Relaxed structures from a DFT study of Co on Ge's site at the 30° Shockley partial in Ge (Fd-3m)

They can include metastable forms and reference structures, such as a clean host or a free molecule. Learned potentials proposed many of the starting structures, and made any amorphous part.

The defect in the dipole's cell (CoGe575, charge +1, net moment 2 μB), relaxed in r2SCAN:
576
Lattice="21.4749 -19.7064 0.976 20.3655 19.7064 -0.8394 0 0 16.0607" pbc="T T T"
Ge 12.509 9.429 -0.349
Ge 28.771 10.251 -0.279
Ge 17.219 6.148 -0.17
Ge 26.495 6.959 -0.189
Ge 19.52 9.419 -0.155
Ge 26.47 9.411 -0.2
Ge 14.847 10.244 -0.224
Ge 21.84 10.233 -0.151
Ge 14.863 12.717 -0.208
Ge 21.943 2.86 -0.058
Ge 17.276 3.688 -0.099
Ge 24.247 3.683 -0.083
Ge 24.187 6.139 -0.14
Ge 19.542 6.958 -0.14
Ge 21.847 12.694 -0.118
Ge 17.206 13.521 -0.129
Ge 24.163 13.513 -0.147
Ge 24.201 15.972 -0.075
Ge 17.271 15.985 -0.037
Ge 19.612 16.808 -0.025
Ge 19.748 -0.415 0.083
Ge 15.197 0.406 0.07
Ge 22.048 0.403 0.059
Ge 12.932 -0.428 0.152
Ge 12.969 -2.9 0.287
Ge 26.903 -2.868 0.255
Ge 31.801 -3.516 0.35
Ge 10.746 -6.302 0.462
Ge 31.661 -6.026 0.495
Ge 10.738 -3.895 0.458
Ge 8.408 -7.022 0.583
Ge 6.137 -2.893 0.699
Co 34.03 -2.812 0.859
Ge 6.204 -0.407 0.875
Ge 3.946 0.431 0.979
Ge 41.288 -0.427 1.12
Ge 38.999 0.412 1.188
Ge 4.233 2.89 1.208
Ge 6.602 3.694 1.28
Ge 6.651 6.163 1.367
Ge 34.266 -0.544 1.491
Ge 34.565 3.763 1.518
Ge 34.587 6.203 1.555
Ge 9 6.953 1.573
Ge 11.35 10.302 1.622
Ge 11.432 2.813 1.749
Ge 32.266 2.982 1.734
Ge 13.708 6.141 1.738
Ge 29.96 7.007 1.679
Ge 29.943 9.447 1.698
Ge 9.598 -0.652 1.792
Ge 13.752 3.674 1.827
Ge 27.668 6.151 1.806
Ge 16.035 6.963 1.821
Ge 16.022 9.43 1.796
Ge 18.352 10.24 1.848
Ge 25.311 10.226 1.816
Ge 25.31 12.678 1.842
Ge 18.456 2.864 1.933
Ge 25.422 2.864 1.924
Ge 20.77 3.679 1.938
Ge 27.717 3.696 1.861
Ge 20.71 6.138 1.877
Ge 23.024 6.953 1.868
Ge 22.999 9.41 1.854
Ge 18.367 12.704 1.879
Ge 20.693 13.518 1.897
Ge 30.122 -0.401 2.021
Ge 25.562 0.406 2.013
Ge 20.747 15.979 1.98
Ge 23.069 16.808 1.955
Ge 16.285 -0.419 2.131
Ge 23.259 -0.417 2.055
Ge 11.746 0.386 2.132
Ge 18.587 0.408 2.087
Ge 18.764 -16.821 2.209
Ge 21.084 -15.988 2.181
Ge 21.074 -3.689 2.206
Ge 16.422 -2.876 2.224
Ge 23.389 -2.873 2.207
Ge 21.141 -13.527 2.258
Ge 16.528 -12.691 2.319
Ge 23.467 -12.707 2.268
Ge 16.528 -10.239 2.341
Ge 23.487 -10.244 2.298
Ge 18.84 -9.421 2.298
Ge 25.816 -9.429 2.34
Ge 18.817 -6.964 2.282
Ge 25.809 -6.963 2.315
Ge 21.131 -6.147 2.267
Ge 14.128 -3.71 2.292
Ge 28.128 -3.676 2.293
Ge 30.476 -2.834 2.318
Ge 14.173 -6.166 2.35
Ge 28.14 -6.141 2.388
Ge 9.579 -3.008 2.432
Ge 32.27 0.629 2.403
Ge 30.499 -10.263 2.499
Ge 11.897 -9.463 2.463
Ge 11.881 -7.023 2.482
Ge 32.846 -6.908 2.529
Ge 7.252 -6.218 2.61
Ge 35.177 -6.059 2.728
Ge 7.274 -3.778 2.653
Ge 35.243 -3.535 2.736
Ge 7.577 0.38 2.801
Ge 37.627 -2.882 2.971
Ge 2.83 -0.425 2.978
Ge 0.545 0.418 3.046
Ge 37.895 -0.428 3.199
Ge 35.634 0.427 3.311
Ge 7.8 2.828 3.27
Ge 35.703 2.9 3.481
Ge 10.176 6.09 3.616
Ge 33.432 7.008 3.581
Ge 10.171 3.592 3.681
Ge 31.105 3.876 3.704
Ge 31.096 6.285 3.699
Ge 12.509 6.952 3.714
Ge 12.51 9.442 3.659
Ge 28.788 10.235 3.736
Ge 17.213 6.143 3.845
Ge 26.506 6.965 3.822
Ge 26.476 9.418 3.814
Ge 14.841 10.274 3.776
Ge 14.854 12.762 3.784
Ge 14.946 2.856 3.878
Ge 28.875 2.882 3.867
Ge 17.269 3.68 3.918
Ge 24.256 3.68 3.929
Ge 24.199 6.139 3.873
Ge 19.537 6.956 3.875
Ge 19.519 9.418 3.857
Ge 21.84 10.235 3.863
Ge 21.854 12.697 3.893
Ge 17.205 13.527 3.888
Ge 24.173 13.515 3.865
Ge 24.223 15.975 3.934
Ge 28.919 0.41 3.994
Ge 21.951 2.862 3.955
Ge 17.28 15.988 3.998
Ge 19.611 16.811 4.008
Ge 19.796 -0.413 4.083
Ge 26.651 -0.417 4.073
Ge 15.073 0.402 4.119
Ge 22.097 0.405 4.06
Ge 22.22 -16.816 4.183
Ge 17.639 -15.978 4.241
Ge 24.558 -15.985 4.199
Ge 17.596 -3.695 4.231
Ge 24.579 -3.694 4.232
Ge 19.901 -2.871 4.201
Ge 12.764 -0.454 4.23
Ge 17.677 -13.52 4.309
Ge 24.623 -13.523 4.28
Ge 19.991 -12.701 4.275
Ge 26.962 -12.71 4.34
Ge 20 -10.24 4.303
Ge 22.319 -9.425 4.302
Ge 15.347 -6.973 4.345
Ge 22.3 -6.964 4.284
Ge 17.653 -6.151 4.29
Ge 24.624 -6.153 4.307
Ge 12.969 -2.902 4.309
Ge 26.902 -2.865 4.263
Ge 13.069 -10.266 4.44
Ge 26.992 -10.239 4.362
Ge 15.369 -9.425 4.358
Ge 29.346 -6.938 4.424
Ge 31.71 -3.581 4.435
Ge 29.331 -9.422 4.479
Ge 10.699 -6.174 4.486
Ge 31.684 -6.076 4.513
Ge 10.68 -3.71 4.491
Ge 8.404 -7.022 4.6
Ge 6.182 -2.923 4.705
Ge 34.108 -2.845 4.836
Ge 6.4 -0.456 4.821
Ge 4.097 0.41 4.943
Ge 32.312 0.641 4.963
Ge 41.232 -0.424 5.181
Ge 4.255 2.879 5.211
Ge 34.452 -0.42 5.291
Ge 38.945 0.422 5.264
Ge 6.615 3.683 5.275
Ge 6.659 6.154 5.371
Ge 34.585 3.781 5.503
Ge 32.29 2.993 5.622
Ge 34.594 6.216 5.568
Ge 9.003 6.945 5.584
Ge 11.346 10.281 5.643
Ge 29.956 7.012 5.745
Ge 29.943 9.45 5.74
Ge 11.4 2.797 5.779
Ge 13.734 3.658 5.845
Ge 13.696 6.132 5.755
Ge 27.662 6.155 5.828
Ge 16.026 6.962 5.829
Ge 16.015 9.435 5.798
Ge 25.309 10.223 5.832
Ge 30.263 -0.367 5.935
Ge 18.461 2.864 5.943
Ge 25.416 2.865 5.947
Ge 20.773 3.68 5.949
Ge 27.71 3.699 5.87
Ge 20.712 6.139 5.888
Ge 23.026 6.953 5.878
Ge 22.998 9.41 5.867
Ge 18.351 10.234 5.86
Ge 18.371 12.697 5.89
Ge 25.304 12.675 5.863
Ge 20.699 13.516 5.908
Ge 20.765 15.977 5.993
Ge 23.087 16.809 5.964
Ge 16.323 -0.42 6.095
Ge 23.23 -0.418 6.103
Ge 18.615 0.408 6.068
Ge 25.522 0.408 6.077
Ge 18.758 -16.813 6.238
Ge 21.08 -15.983 6.205
Ge 21.074 -3.689 6.221
Ge 16.426 -2.878 6.23
Ge 23.388 -2.874 6.221
Ge 21.139 -13.522 6.277
Ge 16.535 -12.684 6.329
Ge 23.464 -12.7 6.287
Ge 23.488 -10.237 6.314
Ge 18.842 -9.418 6.316
Ge 18.816 -6.962 6.302
Ge 25.814 -6.956 6.331
Ge 21.129 -6.147 6.285
Ge 14.134 -3.714 6.312
Ge 28.117 -3.66 6.313
Ge 11.573 0.36 6.254
Ge 16.531 -10.233 6.356
Ge 25.818 -9.423 6.358
Ge 11.886 -7.028 6.446
Ge 14.179 -6.17 6.358
Ge 28.147 -6.131 6.402
Ge 30.454 -2.805 6.37
Ge 30.495 -10.274 6.515
Ge 11.898 -9.466 6.452
Ge 32.836 -6.938 6.569
Ge 7.245 -6.223 6.631
Ge 9.546 -2.999 6.582
Ge 7.25 -3.785 6.704
Ge 35.181 -6.149 6.786
Ge 35.224 -3.679 6.89
Ge 2.901 -0.424 6.938
Ge 7.39 0.416 6.924
Ge 37.585 -2.885 6.982
Ge 0.613 0.418 7.02
Ge 9.528 -0.645 7.254
Ge 37.744 -0.416 7.254
Ge 7.762 2.849 7.304
Ge 35.44 0.447 7.388
Ge 35.656 2.913 7.498
Ge 10.164 6.088 7.637
Ge 33.434 7.01 7.598
Ge 10.151 3.595 7.704
Ge 31.158 3.702 7.708
Ge 31.139 6.163 7.71
Ge 12.502 6.943 7.733
Ge 12.509 9.427 7.679
Ge 26.494 6.96 7.839
Ge 26.47 9.412 7.83
Ge 14.848 10.238 7.801
Ge 28.771 10.251 7.752
Ge 14.874 12.708 7.819
Ge 14.96 2.856 7.889
Ge 28.87 2.891 7.877
Ge 17.276 3.688 7.927
Ge 24.246 3.683 7.945
Ge 17.218 6.15 7.853
Ge 24.187 6.139 7.889
Ge 19.542 6.958 7.888
Ge 19.519 9.419 7.873
Ge 21.84 10.233 7.879
Ge 21.847 12.694 7.912
Ge 17.213 13.515 7.899
Ge 24.163 13.513 7.884
Ge 29.074 0.443 7.955
Ge 21.942 2.861 7.971
Ge 17.275 15.977 7.996
Ge 24.202 15.971 7.96
Ge 19.615 16.806 8.012
Ge 19.747 -0.415 8.111
Ge 26.767 -0.411 8.058
Ge 15.198 0.406 8.099
Ge 22.047 0.403 8.088
Ge 22.236 -16.816 8.192
Ge 24.572 -15.988 8.203
Ge 17.588 -3.692 8.247
Ge 24.574 -3.687 8.248
Ge 19.892 -2.872 8.216
Ge 12.932 -0.428 8.181
Ge 17.613 -15.984 8.263
Ge 17.664 -13.524 8.327
Ge 24.629 -13.526 8.288
Ge 19.982 -12.705 8.293
Ge 26.968 -12.72 8.35
Ge 19.998 -10.244 8.319
Ge 22.318 -9.425 8.319
Ge 22.304 -6.964 8.299
Ge 17.642 -6.15 8.307
Ge 24.627 -6.149 8.322
Ge 12.969 -2.901 8.317
Ge 26.898 -2.865 8.282
Ge 26.991 -10.247 8.376
Ge 15.363 -9.43 8.375
Ge 15.335 -6.978 8.364
Ge 29.332 -6.945 8.444
Ge 13.052 -10.248 8.458
Ge 29.327 -9.43 8.495
Ge 10.747 -6.304 8.493
Ge 31.667 -6.089 8.542
Ge 10.739 -3.896 8.489
Ge 31.668 -3.592 8.476
Ge 8.408 -7.023 8.614
Ge 6.138 -2.894 8.733
Ge 34.038 -2.836 8.906
Ge 6.204 -0.408 8.907
Ge 3.946 0.43 9.011
Ge 41.292 -0.428 9.151
Ge 39.004 0.412 9.222
Ge 4.231 2.887 9.24
Ge 6.6 3.689 9.311
Ge 34.267 -0.396 9.404
Ge 6.648 6.157 9.398
Ge 34.565 3.76 9.55
Ge 34.586 6.2 9.587
Ge 8.996 6.943 9.605
Ge 29.959 7.01 9.713
Ge 29.943 9.449 9.731
Ge 11.344 10.271 9.66
Ge 9.598 -0.653 9.823
Ge 11.431 2.812 9.779
Ge 32.259 2.99 9.763
Ge 13.707 6.138 9.768
Ge 27.666 6.154 9.837
Ge 16.037 6.955 9.847
Ge 16.024 9.418 9.821
Ge 25.311 10.225 9.847
Ge 13.752 3.672 9.856
Ge 27.712 3.7 9.892
Ge 20.709 6.138 9.907
Ge 23.024 6.953 9.898
Ge 22.998 9.41 9.884
Ge 18.352 10.235 9.878
Ge 18.368 12.699 9.913
Ge 25.31 12.677 9.872
Ge 20.693 13.516 9.929
Ge 30.094 -0.396 10.05
Ge 25.552 0.409 10.044
Ge 18.455 2.866 9.961
Ge 25.418 2.866 9.954
Ge 20.77 3.679 9.968
Ge 20.74 15.977 10.018
Ge 23.065 16.806 9.99
Ge 23.252 -0.417 10.085
Ge 18.587 0.409 10.117
Ge 18.763 -16.82 10.242
Ge 21.084 -15.989 10.213
Ge 21.069 -3.689 10.233
Ge 23.381 -2.873 10.233
Ge 16.286 -0.418 10.161
Ge 11.747 0.385 10.162
Ge 21.14 -13.529 10.289
Ge 23.465 -12.709 10.299
Ge 23.484 -10.246 10.329
Ge 18.839 -9.422 10.329
Ge 18.816 -6.965 10.312
Ge 25.802 -6.968 10.347
Ge 21.129 -6.148 10.297
Ge 14.129 -3.71 10.322
Ge 28.085 -3.681 10.334
Ge 16.423 -2.876 10.254
Ge 16.527 -12.692 10.351
Ge 16.528 -10.24 10.373
Ge 25.812 -9.433 10.371
Ge 14.174 -6.166 10.381
Ge 28.13 -6.147 10.425
Ge 30.406 -2.825 10.412
Ge 32.245 0.634 10.406
Ge 30.491 -10.278 10.533
Ge 11.898 -9.465 10.497
Ge 11.882 -7.024 10.515
Ge 9.581 -3.009 10.463
Ge 32.836 -6.95 10.589
Ge 7.252 -6.219 10.641
Ge 7.276 -3.779 10.685
Ge 35.187 -6.169 10.794
Ge 7.577 0.377 10.832
Ge 35.227 -3.704 10.907
Ge 37.597 -2.907 10.99
Ge 2.828 -0.427 11.011
Ge 0.54 0.412 11.081
Ge 37.889 -0.45 11.221
Ge 35.628 0.377 11.344
Ge 7.799 2.825 11.301
Ge 35.695 2.865 11.505
Ge 10.173 6.082 11.649
Ge 33.433 6.998 11.617
Ge 10.17 3.586 11.713
Ge 31.102 3.874 11.736
Ge 31.094 6.283 11.732
Ge 12.507 6.938 11.748
Ge 12.509 9.422 11.698
Ge 26.476 9.418 11.845
Ge 14.847 10.229 11.815
Ge 28.787 10.236 11.768
Ge 14.869 12.695 11.834
Ge 14.946 2.856 11.909
Ge 28.869 2.887 11.897
Ge 17.269 3.68 11.949
Ge 17.213 6.142 11.876
Ge 24.198 6.139 11.904
Ge 19.537 6.955 11.906
Ge 26.505 6.965 11.853
Ge 19.519 9.417 11.889
Ge 21.84 10.233 11.894
Ge 21.854 12.695 11.925
Ge 17.202 13.512 11.923
Ge 24.173 13.513 11.896
Ge 28.907 0.417 12.029
Ge 21.95 2.862 11.986
Ge 24.255 3.681 11.961
Ge 17.234 15.973 12.041
Ge 24.223 15.974 11.965
Ge 19.582 16.803 12.042
Ge 19.795 -0.412 12.115
Ge 26.64 -0.416 12.102
Ge 15.073 0.402 12.149
Ge 22.095 0.405 12.092
Ge 22.216 -16.821 12.216
Ge 24.555 -15.989 12.231
Ge 19.9 -2.87 12.232
Ge 17.63 -15.993 12.274
Ge 17.671 -13.532 12.34
Ge 24.62 -13.527 12.311
Ge 19.985 -12.708 12.305
Ge 19.995 -10.247 12.334
Ge 22.315 -9.429 12.332
Ge 22.295 -6.969 12.314
Ge 17.653 -6.152 12.321
Ge 24.616 -6.156 12.338
Ge 17.596 -3.695 12.262
Ge 24.555 -3.696 12.263
Ge 12.971 -2.902 12.339
Ge 26.867 -2.866 12.297
Ge 12.765 -0.454 12.261
Ge 26.959 -12.715 12.371
Ge 26.987 -10.245 12.393
Ge 15.369 -9.427 12.389
Ge 15.346 -6.974 12.377
Ge 13.07 -10.273 12.474
Ge 29.325 -9.431 12.512
Ge 29.336 -6.948 12.458
Ge 10.699 -6.174 12.517
Ge 10.682 -3.71 12.521
Ge 31.677 -3.597 12.486
Ge 8.405 -7.022 12.632
Ge 31.673 -6.093 12.56
Ge 6.182 -2.924 12.735
Ge 34.071 -2.894 12.939
Ge 6.399 -0.457 12.852
Ge 4.096 0.408 12.975
Ge 32.313 0.612 12.977
Ge 41.22 -0.433 13.213
Ge 4.254 2.876 13.242
Ge 34.446 -0.463 13.328
Ge 38.926 0.398 13.301
Ge 6.613 3.68 13.306
Ge 6.656 6.149 13.402
Ge 34.588 3.746 13.539
Ge 32.289 2.969 13.645
Ge 34.595 6.19 13.601
Ge 8.999 6.938 13.615
Ge 11.338 10.268 13.675
Ge 11.4 2.795 13.81
Ge 13.696 6.128 13.789
Ge 29.956 7.011 13.778
Ge 16.019 9.421 13.841
Ge 29.943 9.449 13.772
Ge 13.734 3.655 13.878
Ge 27.71 3.7 13.904
Ge 20.712 6.139 13.92
Ge 27.661 6.155 13.859
Ge 16.028 6.953 13.867
Ge 23.026 6.953 13.909
Ge 22.997 9.409 13.898
Ge 18.351 10.232 13.893
Ge 25.309 10.223 13.863
Ge 18.37 12.695 13.927
Ge 25.304 12.674 13.894
Ge 20.697 13.514 13.939
Ge 30.254 -0.387 13.951
Ge 18.461 2.865 13.975
Ge 25.416 2.865 13.979
Ge 20.773 3.68 13.981
Ge 20.757 15.974 14.019
Ge 23.081 16.808 13.99
Ge 16.323 -0.42 14.127
Ge 23.23 -0.418 14.135
Ge 18.614 0.409 14.1
Ge 25.524 0.408 14.112
Ge 21.069 -15.992 14.237
Ge 18.745 -16.832 14.271
Ge 21.133 -13.531 14.308
Ge 23.459 -12.706 14.317
Ge 23.483 -10.243 14.345
Ge 18.839 -9.423 14.346
Ge 18.814 -6.966 14.333
Ge 21.127 -6.149 14.316
Ge 14.134 -3.714 14.343
Ge 21.069 -3.69 14.254
Ge 28.088 -3.666 14.331
Ge 16.427 -2.877 14.261
Ge 23.382 -2.874 14.256
Ge 11.573 0.36 14.285
Ge 16.531 -12.693 14.36
Ge 16.528 -10.24 14.387
Ge 25.813 -9.428 14.388
Ge 25.806 -6.962 14.36
Ge 14.179 -6.169 14.388
Ge 28.136 -6.135 14.433
Ge 30.413 -2.822 14.413
Ge 30.49 -10.284 14.547
Ge 11.897 -9.467 14.482
Ge 11.886 -7.028 14.476
Ge 32.829 -6.957 14.614
Ge 9.547 -2.998 14.611
Ge 7.244 -6.223 14.662
Ge 7.251 -3.785 14.734
Ge 35.179 -6.182 14.8
Ge 35.103 -3.738 15.048
Ge 37.508 -2.918 15.034
Ge 2.898 -0.424 14.968
Ge 0.608 0.415 15.049
Ge 7.39 0.416 14.954
Ge 9.528 -0.645 15.284
Ge 37.724 -0.448 15.292
Ge 7.763 2.849 15.335
Ge 35.405 0.364 15.473
Ge 35.639 2.859 15.543
Ge 33.435 7.005 15.624
Ge 10.152 3.595 15.735
Ge 31.164 3.689 15.737
Ge 10.165 6.089 15.668
Ge 31.142 6.154 15.738
Ge 12.502 6.945 15.765
Ge 14.961 2.856 15.921
Ge 28.873 2.885 15.906
Ge 29.093 0.439 15.988
Ge 26.78 -0.413 16.088
Ge 22.234 -16.819 16.222
Ge 24.57 -15.989 16.233
Ge 19.892 -2.872 16.25
Ge 17.594 -16.005 16.295
Ge 24.629 -13.526 16.318
Ge 19.976 -12.713 16.323
Ge 19.995 -10.25 16.35
Ge 22.316 -9.428 16.349
Ge 22.302 -6.966 16.329
Ge 17.642 -6.151 16.338
Ge 17.588 -3.692 16.279
Ge 24.576 -3.688 16.282
Ge 17.656 -13.539 16.357
Ge 26.968 -12.719 16.38
Ge 26.992 -10.245 16.406
Ge 15.363 -9.432 16.405
Ge 15.335 -6.978 16.394
Ge 24.627 -6.15 16.353
Ge 13.052 -10.252 16.486
Ge 29.329 -9.422 16.522
Ge 29.341 -6.936 16.467
